Relaxed crystal structures

Ca7Ta8O27 (R3m), relaxed in r2SCAN:
{"group": "R3m", "cell": {"a": 7.396, "c": 35.969}, "sites": [["Ca", "9b", 0.1662, 0.8338, 0.0833], ["Ca", "3a", 0, 0, 0.5014], ["Ca", "9b", 0.4881, 0.5119, 0.2547], ["Ta", "9b", 0.5005, 0.4995, 0.0037], ["Ta", "3a", 0, 0, 0.7541], ["Ta", "9b", 0.8327, 0.1673, 0.1711], ["Ta", "3a", 0, 0, 0.2538], ["O", "3a", 0, 0, 0.0778], ["O", "3a", 0, 0, 0.4411], ["O", "3a", 0, 0, 0.5668], ["O", "9b", 0.7917, 0.2083, 0.9897], ["O", "9b", 0.2102, 0.7898, 0.0144], ["O", "9b", 0.5397, 0.4603, 0.0568], ["O", "9b", 0.463, 0.537, 0.9498], ["O", "9b", 0.128, 0.872, 0.1631], ["O", "9b", 0.5381, 0.4619, 0.1841], ["O", "9b", 0.8645, 0.1355, 0.2265], ["O", "9b", 0.7922, 0.2078, 0.1194]]}
